Relaxed structures: KNaO6At2

In KNaO6At2, every O atom was replaced by S or Se. Each began in the structure of KNaO6At2, and the atoms and the lattice relaxed within its symmetry.

KNaO6At2 (R3), relaxed in r2SCAN:
{"group": "R3", "cell": {"a": 5.993, "c": 15.538}, "sites": [["At", "3a", 0, 0, 0.2554], ["At", "3a", 0, 0, 0.7494], ["K", "3a", 0, 0, 0.5029], ["Na", "3a", 0, 0, 0.973], ["O", "9b", 0.0785, 0.3645, 0.3511], ["O", "9b", 0.1179, 0.7734, 0.8592]]}

KNaSe6At2 (R3), relaxed in PBEsol:
{"group": "R3", "cell": {"a": 6.966, "c": 27.47}, "sites": [["At", "3a", 0, 0, 0.1955], ["At", "3a", 0, 0, 0.7254], ["K", "3a", 0, 0, 0.4731], ["Na", "3a", 0, 0, 0.9759], ["Se", "9b", 0.1334, 0.453, 0.0334], ["Se", "9b", 0.1407, 0.6896, 0.5472]]}
